Relaxed structures: P4/mmm TiAlN2(110) [rock salt (100)] on F-43m CdS(110)

4 cells of TiAlN2(110) on 3 of CdS(110), with [1-10] along [1-10]; the film is strained by +4.5% and +0.3% in the plane and −1.0% along its normal. The learned potential PET-MAD placed the film on the substrate, for up to three pairs of terminations. DFT then relaxed up to 6 Å on each side of the interface, with the rest of the substrate held and the rest of the film rigid, and the same atoms of each slab alone.

The interface (24 Al, 33 Cd, 48 N, 33 S and 24 Ti atoms), relaxed in r2SCAN+rVV10:
162
Lattice="4.1451 0 0 0 17.5861 0 0 0 48" pbc="T T F"
S 2.08 1.59 7.165
S 2.08 7.452 7.165
S 2.08 13.314 7.165
Cd 0.007 0.443 7.814
Cd 0.007 6.305 7.814
Cd 0.007 12.167 7.814
Cd 2.078 2.965 9.262
Cd 2.078 8.827 9.262
Cd 2.078 14.689 9.262
S 0.005 4.418 9.431
S 0.005 10.28 9.431
S 0.005 16.142 9.431
S 2.076 1.511 11.403
S 2.076 7.373 11.403
S 2.076 13.235 11.403
Cd 0.003 0.048 11.497
Cd 0.003 5.91 11.497
Cd 0.003 11.772 11.497
Cd 2.072 2.931 13.507
S 0 4.397 13.507
Cd 2.072 8.793 13.507
S 0 10.258 13.507
Cd 2.072 14.655 13.507
S 0 16.121 13.507
Cd 0 0 15.58
S 2.072 1.466 15.58
Cd 0 5.862 15.58
S 2.072 7.328 15.58
Cd 0 11.724 15.58
S 2.072 13.19 15.58
Cd 2.072 2.931 17.652
S 0 4.397 17.652
Cd 2.072 8.793 17.652
S 0 10.258 17.652
Cd 2.072 14.655 17.652
S 0 16.121 17.652
Cd 0 0 19.725
S 2.072 1.466 19.725
Cd 0 5.862 19.725
S 2.072 7.328 19.725
Cd 0 11.724 19.725
S 2.072 13.19 19.725
Cd 2.072 2.931 21.797
S 0 4.397 21.797
Cd 2.072 8.793 21.797
S 0 10.258 21.797
Cd 2.072 14.655 21.797
S 0 16.121 21.797
Cd 0.034 0.016 23.808
Cd 0 6.001 23.757
S 2.094 1.457 23.878
S 2.069 7.416 23.898
Cd 4.106 11.692 23.908
S 2.038 13.211 23.942
S 3.899 4.47 25.719
Cd 1.817 3.119 25.807
S 0.09 16.157 25.922
S 0.039 10.196 25.961
Cd 2.11 8.69 26.129
Cd 2.171 14.64 26.057
Cd 3.705 0.508 27.35
Cd 1.121 11.56 27.849
S 3.231 13.263 27.943
S 1.647 1.708 27.978
S 1.534 7.115 28.019
Cd 3.615 5.497 28.064
Al 3.473 3.984 30.124
Al 3.441 13.393 30.27
Ti 1.431 7.211 30.49
N 3.509 2.029 30.552
Ti 1.431 2.155 30.635
N 1.456 4.078 30.638
N 3.501 7.294 30.583
N 3.465 11.193 30.56
N 3.473 15.545 30.554
Ti 1.416 11.274 30.706
N 1.381 13.371 30.687
Ti 1.398 15.504 30.721
Al 3.484 0.032 30.799
N 1.415 9.136 30.819
Al 3.487 9.19 30.781
N 1.413 17.578 30.8
Al 1.425 4.568 32.466
N 1.423 6.633 32.504
Ti 3.496 6.683 32.499
Al 1.411 0.115 32.743
N 1.419 2.188 32.675
Ti 3.497 2.348 32.667
N 3.501 4.505 32.673
N 1.403 11.233 32.69
Ti 3.483 11.291 32.704
Al 1.398 13.363 32.658
Ti 3.476 15.431 32.676
N 1.403 15.47 32.687
N 3.484 0.084 32.766
Al 1.413 9.117 32.752
N 3.486 9.057 32.774
N 3.472 13.361 32.758
Ti 1.416 6.699 34.615
Al 3.485 0.12 34.725
N 3.488 2.344 34.718
Ti 1.417 2.37 34.672
N 1.418 4.543 34.699
Al 3.491 4.553 34.662
N 3.489 6.763 34.656
N 1.413 8.948 34.721
Al 3.486 8.888 34.703
Ti 1.409 11.201 34.722
N 3.48 11.211 34.747
Al 3.479 13.345 34.747
N 1.407 13.353 34.749
Ti 1.408 15.501 34.704
N 3.481 15.527 34.738
N 1.412 0.128 34.751
Al 1.414 0.151 36.739
N 3.484 0.152 36.749
N 1.411 2.349 36.743
Al 1.414 4.547 36.739
N 3.484 4.549 36.749
N 1.411 6.745 36.743
Al 1.414 8.944 36.739
N 3.484 8.945 36.749
N 1.411 11.142 36.743
Al 1.414 13.34 36.739
N 3.484 13.342 36.749
N 1.411 15.539 36.743
Ti 3.484 2.347 36.763
Ti 3.484 6.744 36.763
Ti 3.484 11.14 36.763
Ti 3.484 15.537 36.763
N 1.411 0.151 38.747
N 1.411 4.548 38.747
N 1.411 8.944 38.747
N 1.411 13.341 38.747
Al 3.486 0.15 38.769
Ti 1.41 2.347 38.762
N 3.483 2.348 38.81
Al 3.486 4.546 38.769
Ti 1.41 6.743 38.762
N 3.483 6.745 38.81
Al 3.486 8.943 38.769
Ti 1.41 11.14 38.762
N 3.483 11.141 38.81
Al 3.486 13.339 38.769
Ti 1.41 15.536 38.762
N 3.483 15.537 38.81
Al 1.414 0.147 40.73
Ti 3.484 2.348 40.748
Al 1.414 4.543 40.73
Ti 3.484 6.745 40.748
Al 1.414 8.94 40.73
Ti 3.484 11.141 40.748
Al 1.414 13.337 40.73
Ti 3.484 15.537 40.748
N 3.482 0.15 40.754
N 3.482 4.547 40.754
N 3.482 8.943 40.754
N 3.482 13.34 40.754
N 1.411 2.349 40.943
N 1.411 6.745 40.943
N 1.411 11.142 40.943
N 1.411 15.539 40.943

The strained slab of P4/mmm TiAlN2(110) [rock salt (100)] alone (24 Al, 48 N and 24 Ti atoms), relaxed in r2SCAN+rVV10:
96
Lattice="4.1451 0 0 0 17.5861 0 0 0 24" pbc="T T F"
N 3.489 2.404 6.777
N 3.489 6.799 6.777
N 3.489 11.196 6.777
N 3.489 15.592 6.777
N 1.417 0.199 6.961
Al 3.49 0.188 7.002
Ti 1.417 2.396 6.961
N 1.417 4.596 6.961
Al 3.49 4.586 7.002
Ti 1.417 6.792 6.961
N 1.417 8.992 6.96
Al 3.49 8.982 7.002
Ti 1.417 11.188 6.961
N 1.417 13.389 6.96
Al 3.489 13.379 7.002
Ti 1.417 15.585 6.961
N 1.416 2.396 8.919
Ti 3.489 2.396 8.915
N 1.416 6.793 8.919
Ti 3.489 6.792 8.915
N 1.416 11.189 8.919
Ti 3.489 11.188 8.915
N 1.416 15.585 8.919
Ti 3.489 15.585 8.916
Al 1.417 0.197 8.952
N 3.489 0.197 8.965
Al 1.416 4.593 8.952
N 3.489 4.594 8.966
Al 1.417 8.989 8.952
N 3.489 8.99 8.966
Al 1.417 13.386 8.952
N 3.489 13.387 8.965
Ti 1.417 2.396 10.942
Ti 1.417 6.792 10.942
Ti 1.417 11.189 10.942
Ti 1.417 15.585 10.942
N 1.416 0.197 10.976
Al 3.489 0.197 10.985
N 3.489 2.396 10.978
N 1.417 4.594 10.976
Al 3.489 4.594 10.985
N 3.489 6.792 10.978
N 1.416 8.99 10.976
Al 3.489 8.991 10.985
N 3.489 11.188 10.978
N 1.417 13.387 10.976
Al 3.489 13.387 10.985
N 3.489 15.585 10.978
Al 1.418 0.197 13.001
N 3.489 0.199 13.011
N 1.415 2.396 13.006
Ti 3.489 2.394 13.025
Al 1.418 4.594 13.001
N 3.489 4.596 13.011
N 1.415 6.792 13.006
Ti 3.489 6.79 13.025
Al 1.418 8.99 13.001
N 3.489 8.992 13.011
N 1.415 11.189 13.006
Ti 3.489 11.187 13.025
Al 1.418 13.387 13.001
N 3.489 13.389 13.011
N 1.415 15.585 13.006
Ti 3.489 15.583 13.025
N 1.415 0.198 15.01
Al 3.49 0.197 15.031
Ti 1.415 2.393 15.024
N 1.415 4.594 15.01
Al 3.49 4.593 15.031
Ti 1.415 6.79 15.024
N 1.415 8.991 15.01
Al 3.49 8.99 15.031
Ti 1.415 11.186 15.024
N 1.415 13.387 15.01
Al 3.49 13.386 15.031
Ti 1.415 15.583 15.024
N 3.487 2.395 15.072
N 3.487 6.791 15.072
N 3.487 11.188 15.072
N 3.487 15.584 15.072
Al 1.418 0.194 16.993
N 3.487 0.197 17.016
Ti 3.489 2.395 17.011
Al 1.418 4.59 16.993
N 3.487 4.594 17.016
Ti 3.489 6.791 17.011
Al 1.418 8.987 16.993
N 3.487 8.99 17.016
Ti 3.489 11.188 17.011
Al 1.418 13.383 16.993
N 3.487 13.387 17.016
Ti 3.489 15.584 17.011
N 1.416 2.396 17.206
N 1.416 6.792 17.206
N 1.416 11.189 17.206
N 1.416 15.585 17.206
